Relaxed point defects in NbPO5 (P4/n)

Each is one defect in a periodic cell, named by the atoms that it adds and removes. Nearby atoms may have rearranged, and its site needn't be the most stable one. Unless it was free, the lattice is the bulk crystal's, which may come from another functional.

Nb in place of one O atom (Nb13O59P12, charge +6, atomic moments summing to 0.9 μB), loosely relaxed in r2SCAN+rVV10:
84
Lattice="-6.3691 6.3691 4.0615 -6.3691 -6.3691 4.0615 6.3691 0 8.1231" pbc="T T T"
O -1.858 0.285 1.226
P -1.605 1.571 2.034
O -0.386 1.326 2.916
O -2.827 1.832 2.925
Nb -4.759 -4.746 3.283
O -1.453 -2.655 4.011
O 1.585 1.478 5.045
O -4.868 1.563 4.968
O -4.717 -4.746 5.061
O -1.849 0.519 5.097
O -7.785 -3.583 5.191
O -3.625 -1.978 5.189
O -6.034 -1.486 5.228
O 0.379 -1.283 5.164
O -7.994 0.376 5.226
O -7.663 2.852 5.26
O -1.157 2.911 5.266
O -3.552 4.345 5.305
O -6.03 4.976 5.26
Nb -1.795 -1.382 5.416
P -4.842 -1.767 6.094
P 1.651 -1.459 6.065
P -7.929 1.609 6.115
P -1.47 1.674 6.063
P -4.787 4.73 6.109
O -4.485 -0.497 6.915
Nb -4.582 1.397 6.855
O -9.201 1.786 6.906
O -2.733 1.926 6.908
O -10.916 -0.355 7.024
O -0.348 1.238 6.969
O -4.506 5.94 6.969
O -2.76 -4.734 7.13
O -5.011 -2.893 7.077
O -8.064 -1.641 7.084
O 1.865 -0.385 7.08
O -6.728 1.467 7.13
O -5.088 3.519 7.062
O -1.613 -1.713 7.219
Nb 1.613 1.665 7.243
Nb -4.806 -4.863 7.312
Nb -8.009 -1.598 8.843
O -4.735 1.575 8.814
Nb -6.209 2.915 8.769
O -8.399 0.338 9.149
O 1.584 1.659 9.054
O -1.434 2.921 9.148
Nb -1.54 4.918 9.094
Nb -1.586 -1.568 9.195
O 0.388 -1.361 9.236
O -6.049 -1.252 9.151
O -1.853 0.424 9.207
O -3.518 4.703 9.21
O 2.86 -1.888 9.284
O -3.575 -1.799 9.288
O -1.309 -3.516 9.351
O -1.825 -5.932 9.462
P -1.605 1.676 10.046
P -4.869 -1.577 10.068
P 1.609 -1.611 10.139
P -1.562 -4.685 10.302
O -6.743 1.573 10.534
P -8.071 0.756 10.589
O -5.099 3.495 10.688
O -5.178 -2.794 10.943
O -0.373 1.467 10.918
O 1.348 -2.799 11.042
O -4.662 -0.368 11.01
O 1.848 -0.352 10.982
O -2.793 1.904 11.005
O 1.405 3.577 11.008
O -2.822 -4.402 11.12
O -1.575 4.764 11.139
O -0.371 -4.957 11.193
O -1.592 -1.528 11.2
Nb 1.584 1.609 11.157
O -7.865 -0.664 11.261
Nb -4.684 1.538 11.306
Nb -1.593 4.754 12.933
Nb -1.624 -1.61 13.04
O -4.862 1.61 13.054
O -3.579 -1.724 13.262
O -5.996 -1.314 13.344
P -4.747 -1.538 14.231

P in place of one O atom (Nb12O59P13, charge +1), loosely relaxed in r2SCAN+rVV10:
84
Lattice="-6.3691 6.3691 4.0615 -6.3691 -6.3691 4.0615 6.3691 0 8.1231" pbc="T T T"
O -1.837 0.368 1.184
P -1.549 1.582 2.057
O -4.492 -0.348 2.931
O -0.331 1.324 2.949
O -2.781 1.861 2.932
Nb -4.754 -4.792 3.201
O -1.569 -1.532 3.185
Nb -4.752 1.619 3.151
O -4.772 -4.787 4.982
Nb -1.543 -1.457 4.974
O -4.73 1.681 4.997
O -3.562 4.454 5.139
O -7.649 -3.577 5.232
O -3.493 -1.886 5.247
O -5.963 -1.342 5.187
O -7.73 2.771 5.215
O -5.978 5.103 5.197
O 0.433 -1.093 5.301
O -1.933 0.42 5.337
O -1.35 2.774 5.307
P -8.057 1.464 5.934
P -4.734 4.829 6.028
P -4.748 -1.583 6.088
P 1.618 -1.51 6.176
P -1.656 1.614 6.257
O -6.747 0.885 6.497
O -2.713 -4.369 6.808
O -10.832 -0.381 6.934
O -5.048 3.611 6.915
O -4.404 6.023 6.919
O -5.021 -2.796 6.977
O 1.274 -2.735 7.044
O -4.497 -0.336 6.952
Nb -4.999 1.636 7.02
O -9.084 1.762 7.036
O 1.952 -0.316 7.069
O -0.389 1.345 7.065
O -2.904 1.881 7.102
Nb -4.716 -4.751 7.234
O -1.529 -1.668 7.2
O -7.946 -1.634 7.181
O -1.613 4.712 7.241
Nb 1.609 1.642 7.276
P -6.736 2.552 8.775
O -4.69 -4.757 9.024
Nb -7.943 -1.699 8.971
Nb -1.57 -1.623 9.002
Nb -1.592 4.765 9.02
O 1.61 1.643 9.074
O -5.229 1.963 9.142
O -3.544 -1.857 9.241
O -1.909 -6.007 9.322
O -1.32 -3.585 9.269
O 2.829 -1.845 9.302
O -5.988 -1.304 9.264
O 0.388 -1.338 9.327
O -1.833 0.352 9.301
O -1.253 2.801 9.281
O -8.334 0.173 9.405
O -3.56 4.497 9.351
P -4.752 -1.556 10.128
P -1.564 1.59 10.149
P -1.592 -4.785 10.177
P 1.617 -1.589 10.191
P -7.857 1.372 10.209
O -0.349 -5.055 11.025
O -5.022 -2.764 11.027
O -4.449 -0.304 10.952
O -2.831 1.918 10.951
O 1.304 3.563 11.025
O -2.788 -4.467 11.077
O 1.398 -2.81 11.08
O -0.37 1.322 11.074
O -6.731 1.129 11.221
O -1.574 -1.67 11.263
O -1.572 4.76 11.299
Nb -4.744 1.641 11.37
Nb -1.584 -1.623 13.047
O -2.169 0.341 13.146
O -4.712 1.664 13.146
Nb -1.579 4.771 13.08
O -3.557 -1.948 13.321
O -5.983 -1.299 13.32
P -4.764 -1.599 14.187

P in place of one O atom (Nb12O59P13, charge +3), loosely relaxed in r2SCAN+rVV10:
84
Lattice="-6.3691 6.3691 4.0615 -6.3691 -6.3691 4.0615 6.3691 0 8.1231" pbc="T T T"
P -1.585 1.609 2.066
O -4.541 -0.348 2.909
O -0.373 1.34 2.958
O -2.825 1.859 2.95
O -1.601 -1.508 3.149
Nb -4.884 -4.766 3.24
Nb -1.558 -1.476 4.927
O -4.869 -4.748 5.019
O -4.863 1.603 5.036
O -7.708 -3.552 5.232
O -3.498 -1.89 5.235
O -5.956 -1.352 5.209
O -7.724 2.841 5.245
O -3.57 4.367 5.188
O -5.998 5.056 5.189
O 0.395 -1.204 5.268
O -1.924 0.422 5.272
O -1.181 2.748 5.251
O -8.169 0.404 5.367
P -4.766 4.781 6.041
P -4.749 -1.631 6.087
P 1.61 -1.569 6.138
P -8.116 1.69 6.129
P -1.487 1.583 6.154
O -2.753 -4.399 6.837
O -4.514 -0.341 6.942
Nb -4.619 1.621 6.869
O -4.448 6.001 6.905
O -5 -2.81 7.011
O 1.259 -2.809 6.981
O -10.872 -0.35 7.015
O 1.927 -0.361 7.024
O -0.322 1.234 7.037
O -2.735 1.925 7.029
O -5.068 3.569 6.954
O -9.272 1.985 7.055
Nb -4.76 -4.786 7.248
O -7.937 -1.655 7.201
O -1.56 -1.693 7.165
O -6.924 1.553 7.236
Nb 1.654 1.612 7.242
O -1.601 4.697 7.224
P -6.841 2.409 8.688
O -5.36 1.888 8.917
O -4.73 -4.802 9.049
Nb -7.954 -1.719 8.979
Nb -1.594 -1.617 8.966
Nb -1.6 4.768 9.005
O 1.622 1.617 9.089
O -3.56 -1.881 9.248
O -1.893 0.362 9.246
O -1.952 -5.994 9.258
O -1.305 -3.572 9.265
O 2.797 -1.861 9.307
O -6.006 -1.305 9.267
O 0.36 -1.299 9.263
O 4.497 0.405 9.297
O -1.302 2.797 9.264
O -3.572 4.473 9.304
O -8.417 0.154 9.39
P -1.616 -4.791 10.122
P -4.774 -1.585 10.128
P -1.613 1.58 10.12
P 1.56 -1.595 10.158
P -7.936 1.312 10.233
O -0.42 -5.106 11.016
O -2.803 -4.464 11.039
O -5.045 -2.807 11.021
O 1.251 -2.799 11.041
O -4.475 -0.337 10.962
O -0.391 1.314 11.021
O -2.849 1.87 10.977
O 1.336 3.562 10.993
Nb 1.566 1.61 11.128
O -6.763 1.108 11.184
O -1.59 -1.566 11.286
O -1.613 4.785 11.27
Nb -4.776 1.593 11.372
Nb -1.615 4.831 13.048
Nb -1.58 -1.597 13.07
O -4.723 1.587 13.136
O -3.557 -1.785 13.328
O -6.004 -1.27 13.352
P -4.775 -1.534 14.214

P in place of one O atom (Nb12O59P13, charge +5), loosely relaxed in r2SCAN+rVV10:
84
Lattice="-6.3691 6.3691 4.0615 -6.3691 -6.3691 4.0615 6.3691 0 8.1231" pbc="T T T"
O -1.851 0.379 1.222
P -1.62 1.644 2.07
O -2.867 1.878 2.929
O 1.683 -0.387 3.004
O -0.434 1.41 2.99
O -1.547 -1.644 3.135
Nb -4.836 -4.766 3.279
Nb -1.586 -1.551 4.957
O -4.901 1.564 4.993
O -4.785 -4.787 5.062
O -7.746 -3.543 5.212
O -3.517 -1.927 5.175
O -5.979 -1.4 5.193
O 0.36 -1.434 5.227
O -1.855 0.377 5.174
O -7.762 2.837 5.172
O -1.35 2.815 5.228
O -6.011 5.007 5.182
O -3.503 4.726 5.255
P -8.135 1.643 6.02
P -4.755 -1.662 6.052
P 1.603 -1.607 6.114
P -1.525 1.566 6.083
P -4.789 4.828 6.092
Nb -4.652 1.57 6.824
O -4.499 -0.383 6.892
O 1.855 -0.357 6.948
O -4.971 3.527 6.887
O -4.956 -2.831 6.997
O -10.87 -0.346 7.008
O -0.344 1.291 6.962
O -2.763 1.831 6.977
O -9.223 1.921 7.027
O -2.817 -4.812 7.075
O -1.591 -1.746 7.109
O -6.898 1.431 7.057
O -7.95 -1.532 7.184
Nb 1.626 1.617 7.23
Nb -4.841 -4.785 7.313
P -6.962 1.938 8.653
Nb -7.917 -1.64 8.935
Nb -1.585 -1.606 8.924
O -5.441 1.64 8.855
O -4.804 -4.749 9.111
Nb 4.754 -1.543 9.107
O -1.834 0.385 9.124
O 1.577 1.59 9.076
O -5.991 -1.402 9.238
O 0.373 -1.33 9.222
O -1.324 2.866 9.153
O -3.54 -1.851 9.265
O 2.821 -1.822 9.318
O -7.815 0.603 9.269
O -3.547 4.512 9.268
Nb -1.589 4.828 9.337
O -1.898 -5.928 9.363
O -1.31 -3.52 9.351
P -1.604 1.601 10.003
P -4.76 -1.597 10.14
P -1.596 -4.71 10.244
P 1.546 -1.596 10.158
P -7.987 0.695 10.927
O -0.41 1.38 10.936
O -2.836 1.874 10.854
O 1.286 -2.81 11.034
O 1.792 -0.353 11.031
O -4.559 -0.325 10.962
O 1.349 3.578 10.999
O -0.397 -5.044 11.117
O -2.812 -4.449 11.126
O -5.037 -2.793 11.057
Nb 1.538 1.609 11.103
O -4.985 3.548 11.069
O -1.582 -1.53 11.215
O -8.032 -0.809 11.24
O -1.612 4.811 11.228
O -6.721 1.417 11.301
Nb -4.711 1.605 11.409
Nb -1.588 -1.59 12.989
O -4.619 1.588 13.167
O -3.556 -1.784 13.299
O -1.859 0.402 13.32
O -6.004 -1.268 13.358
P -4.744 -1.535 14.214

P in place of one O atom (Nb12O59P13, charge -1), loosely relaxed in r2SCAN+rVV10:
84
Lattice="-6.3691 6.3691 4.0615 -6.3691 -6.3691 4.0615 6.3691 0 8.1231" pbc="T T T"
P -1.569 1.574 2.019
O -4.517 -0.38 2.906
O -0.349 1.316 2.9
O -2.786 1.829 2.905
O -1.546 -1.318 3.078
Nb -4.779 -4.798 3.164
Nb -4.756 1.591 3.213
Nb -1.622 -1.462 4.883
O -4.764 -4.775 4.957
O -4.746 1.635 4.993
O -7.67 -3.564 5.224
O -3.581 -1.842 5.201
O -6.017 -1.305 5.209
O -3.558 4.446 5.193
O -5.967 5.05 5.187
O 0.382 -1.012 5.259
O -2.028 0.474 5.348
O -7.693 2.797 5.292
O -1.316 2.815 5.285
P -7.991 1.474 5.993
P -4.781 -1.541 6.089
P 1.545 -1.516 6.087
P -4.751 4.787 6.074
P -1.691 1.653 6.221
O -6.737 0.957 6.687
O -9.18 1.691 6.935
O -4.452 6.025 6.917
O -2.764 -4.422 6.953
O -5.051 -2.776 6.965
O -4.502 -0.33 6.965
O -0.426 1.359 7.048
O -5.066 3.604 6.982
O 1.906 -0.377 7.055
O -2.89 2.01 7.083
Nb -4.744 -4.742 7.224
O -7.978 -1.597 7.198
O -1.603 -1.593 7.205
O -1.605 4.725 7.25
Nb 1.56 1.591 7.253
Nb -4.924 1.633 7.351
P -7.184 2.722 8.714
O -4.747 -4.76 9.014
Nb -7.955 -1.638 8.995
Nb -1.603 -1.599 8.989
O 1.591 1.607 9.04
Nb -1.623 4.766 9.033
O -4.62 1.399 9.103
O 4.531 0.399 9.207
O -1.899 -6.001 9.298
O -1.348 -3.57 9.253
O 2.82 -1.866 9.281
O -3.572 -1.835 9.277
O 0.377 -1.356 9.273
O -5.998 -1.27 9.31
O -1.843 0.368 9.328
O -1.302 2.806 9.313
O -3.596 4.543 9.282
O -8.334 0.239 9.441
P -1.62 -4.771 10.156
P -4.776 -1.567 10.179
P 1.597 -1.602 10.154
P -7.905 1.504 10.204
P -1.578 1.594 10.193
O -5.135 3.561 10.929
O -0.385 -5.031 11.017
O -2.828 -4.48 11.038
O -5.06 -2.808 11.019
O 1.356 -2.821 11.04
O 1.307 3.541 11.032
O -4.471 -0.388 11.1
O -6.731 1.175 11.148
O -0.365 1.323 11.078
O -2.795 1.904 11.062
O -1.587 -1.663 11.258
Nb -4.764 1.602 11.307
O -1.586 4.761 11.299
Nb -1.603 -1.615 13.045
O -2.01 0.354 13.15
O -4.76 1.647 13.098
Nb -1.574 4.78 13.094
O -3.574 -1.918 13.337
O -6.01 -1.343 13.326
P -4.794 -1.62 14.201
O -4.538 -0.401 15.077

P in place of one O atom (Nb12O59P13, charge +2, atomic moments summing to 0.9 μB), loosely relaxed in r2SCAN+rVV10:
84
Lattice="-6.3691 6.3691 4.0615 -6.3691 -6.3691 4.0615 6.3691 0 8.1231" pbc="T T T"
P -1.592 1.614 2.053
O -4.529 -0.355 2.902
O -0.364 1.325 2.924
O -2.79 1.879 2.951
O -1.596 -1.502 3.145
Nb -4.801 1.612 3.069
Nb -4.885 -4.767 3.219
Nb -1.561 -1.464 4.925
O -4.861 -4.755 5
O -4.76 1.622 4.973
O -7.691 -3.552 5.21
O -3.497 -1.901 5.227
O -5.953 -1.362 5.195
O -1.168 2.747 5.249
O -3.574 4.369 5.187
O -5.997 5.067 5.184
O 0.399 -1.215 5.273
O -1.899 0.424 5.258
O -7.709 2.842 5.264
O -8.156 0.403 5.388
P -4.773 4.768 6.044
P -4.748 -1.639 6.081
P 1.613 -1.566 6.149
P -8.102 1.691 6.149
P -1.507 1.591 6.168
O -2.764 -4.409 6.848
O -4.515 -0.37 6.942
Nb -4.67 1.598 6.895
O -5.096 3.564 6.944
O -4.447 5.988 6.908
O -5.009 -2.825 6.993
O 1.264 -2.785 7.021
O 1.94 -0.356 7.02
O -10.869 -0.348 6.998
O -0.318 1.234 7.026
O -2.718 1.914 7.045
O -9.27 1.987 7.058
Nb -4.769 -4.8 7.241
O -7.938 -1.662 7.199
O -1.564 -1.688 7.163
O -1.602 4.692 7.225
O -6.926 1.556 7.27
Nb 1.643 1.619 7.254
P -6.856 2.421 8.736
O -4.733 -4.803 9.033
Nb -7.962 -1.736 8.979
Nb -1.595 -1.61 8.965
O -5.388 1.934 9.016
Nb -1.6 4.758 9.007
O 1.631 1.626 9.063
O -3.564 -1.879 9.241
O -1.889 0.36 9.248
O -1.962 -6.001 9.262
O -1.311 -3.571 9.256
O 2.801 -1.866 9.299
O -6.012 -1.3 9.256
O 0.359 -1.299 9.261
O 4.496 0.407 9.278
O -1.287 2.798 9.275
O -3.571 4.462 9.315
O -8.416 0.142 9.404
P -1.627 -4.789 10.117
P -4.781 -1.58 10.118
P -1.603 1.577 10.13
P 1.565 -1.588 10.152
P -7.945 1.302 10.252
O -4.479 -0.327 10.943
O -2.869 1.879 10.95
O -0.421 -5.106 11.001
O -2.801 -4.452 11.035
O -5.052 -2.792 11.016
O 1.252 -2.8 11.027
O 1.324 3.572 10.983
O -0.427 1.304 11.058
O -6.78 1.094 11.211
O -1.595 -1.564 11.282
O -1.606 4.778 11.272
Nb -4.787 1.606 11.353
Nb -1.579 -1.601 13.068
O -4.721 1.589 13.123
Nb -1.612 4.836 13.051
O -3.555 -1.78 13.318
O -6.005 -1.259 13.34
P -4.779 -1.54 14.205

P in place of one O atom (Nb12O59P13, charge +4, atomic moments summing to 0.9 μB), loosely relaxed in r2SCAN+rVV10:
84
Lattice="-6.3691 6.3691 4.0615 -6.3691 -6.3691 4.0615 6.3691 0 8.1231" pbc="T T T"
Nb -1.613 -1.539 1.193
P -1.628 1.64 2.039
O -4.57 -0.357 2.915
O -2.867 1.898 2.916
O 1.703 -0.39 2.989
O -0.436 1.385 2.957
O -1.546 -1.598 3.09
Nb -4.838 -4.768 3.272
Nb -1.572 -1.658 5.022
O -4.884 1.556 4.995
O -4.771 -4.793 5.052
O -7.75 2.795 5.109
O -7.715 -3.517 5.226
O -3.525 -1.935 5.192
O -5.978 -1.372 5.197
O 0.369 -1.431 5.228
O -1.845 0.347 5.163
O -1.332 2.799 5.236
O -3.496 4.707 5.243
O -5.988 5.021 5.165
P -8.143 1.657 5.995
P -4.763 -1.654 6.059
P 1.621 -1.607 6.098
P -1.515 1.52 6.059
P -4.781 4.824 6.076
Nb -4.628 1.572 6.821
O -4.508 -0.391 6.92
O 1.875 -0.356 6.938
O -4.97 3.532 6.884
O -2.823 -4.791 7.047
O -4.974 -2.838 6.987
O -10.861 -0.345 6.991
O -0.337 1.27 6.961
O -2.746 1.82 6.971
O -9.227 1.949 7.007
O -1.596 -1.705 7.143
O -6.902 1.455 7.05
O -7.937 -1.53 7.208
Nb 1.622 1.608 7.227
Nb -4.854 -4.794 7.303
P -6.967 1.972 8.627
O -5.441 1.673 8.832
Nb -7.91 -1.665 8.958
Nb -1.592 -1.593 8.954
O -4.809 -4.752 9.1
O -1.857 0.388 9.138
O 1.578 1.583 9.079
O -5.984 -1.395 9.248
O 0.365 -1.317 9.238
O -7.815 0.664 9.229
O -1.319 2.847 9.161
O -3.549 4.504 9.242
O -1.302 -3.522 9.344
O -3.546 -1.867 9.279
O 2.798 -1.847 9.323
O 4.479 0.44 9.269
O -1.904 -5.929 9.362
Nb -1.582 4.817 9.477
P -1.612 1.604 10.014
P -1.6 -4.71 10.231
P -4.76 -1.599 10.153
P 1.54 -1.6 10.164
P -7.996 0.705 10.894
O -0.41 1.36 10.94
O -2.848 1.865 10.869
O 1.267 -2.807 11.049
O -4.557 -0.325 10.966
O 1.338 3.58 11
O -0.401 -5.038 11.113
O -2.82 -4.43 11.109
O -5.05 -2.799 11.062
Nb 1.54 1.607 11.095
O -4.982 3.559 11.065
O -1.587 -1.526 11.223
O -8.034 -0.795 11.162
O -6.734 1.419 11.299
O -1.602 4.798 11.268
Nb -4.73 1.614 11.409
Nb -1.585 -1.586 12.999
O -4.638 1.598 13.166
O -3.547 -1.81 13.31
O -5.987 -1.266 13.335
O -1.873 0.38 13.354
P -4.748 -1.54 14.204

P in place of one O atom (Nb12O59P13, charge -2, atomic moments summing to 0.9 μB), loosely relaxed in r2SCAN+rVV10:
84
Lattice="-6.3691 6.3691 4.0615 -6.3691 -6.3691 4.0615 6.3691 0 8.1231" pbc="T T T"
P -1.569 1.573 2.012
O -4.519 -0.381 2.901
O -0.354 1.301 2.889
O -2.785 1.832 2.902
O -1.585 -1.322 3.053
Nb -4.778 -4.794 3.156
Nb -4.752 1.589 3.214
Nb -1.613 -1.486 4.874
O -4.769 -4.771 4.951
O -4.739 1.627 4.991
O -7.672 -3.561 5.223
O -3.589 -1.867 5.186
O -6.015 -1.32 5.2
O -3.566 4.442 5.189
O -5.967 5.06 5.186
O 0.387 -1.007 5.27
O -2.025 0.473 5.343
O -7.704 2.796 5.282
O -1.297 2.815 5.276
P -7.987 1.477 5.995
P -4.776 -1.558 6.083
P 1.547 -1.515 6.093
P -4.757 4.778 6.084
P -1.685 1.651 6.21
O -6.743 0.955 6.684
O -9.184 1.701 6.932
O -4.445 6.022 6.913
O -2.765 -4.432 6.954
O -5.06 -2.789 6.96
O -10.904 -0.402 6.957
O -4.494 -0.363 6.963
O -0.413 1.355 7.036
O -5.083 3.614 6.989
O 1.92 -0.375 7.056
O -2.858 2.034 7.084
Nb -4.743 -4.749 7.224
O -7.98 -1.598 7.194
O -1.608 -1.586 7.206
Nb 1.559 1.592 7.252
O -1.6 4.727 7.256
Nb -4.896 1.613 7.373
P -7.177 2.719 8.717
O -4.749 -4.757 9.021
Nb -7.965 -1.639 8.994
Nb -1.607 -1.593 8.993
O 1.59 1.609 9.037
Nb -1.622 4.765 9.04
O -4.598 1.41 9.149
O -1.349 -3.568 9.246
O 4.517 0.411 9.189
O -1.902 -5.997 9.297
O 2.81 -1.868 9.27
O -3.576 -1.832 9.282
O -6.001 -1.262 9.317
O 0.373 -1.348 9.269
O -1.846 0.376 9.332
O -1.291 2.806 9.323
O -3.595 4.538 9.289
O -8.344 0.237 9.441
P 1.594 -1.602 10.147
P -1.621 -4.766 10.152
P -4.781 -1.562 10.183
P -7.908 1.512 10.194
P -1.577 1.597 10.203
O -5.133 3.57 10.943
O -0.387 -5.03 11.011
O -2.827 -4.471 11.033
O -5.062 -2.805 11.021
O 1.344 -2.818 11.032
O 1.301 3.542 11.036
O -4.469 -0.393 11.112
O -6.734 1.184 11.147
O -0.362 1.315 11.083
O -2.785 1.912 11.078
O -1.587 -1.657 11.257
Nb -4.767 1.605 11.297
O -1.582 4.767 11.299
Nb -1.597 -1.607 13.046
O -4.763 1.642 13.099
Nb -1.571 4.785 13.11
O -2.026 0.358 13.154
O -3.573 -1.923 13.344
O -6.006 -1.338 13.329
P -4.792 -1.621 14.205
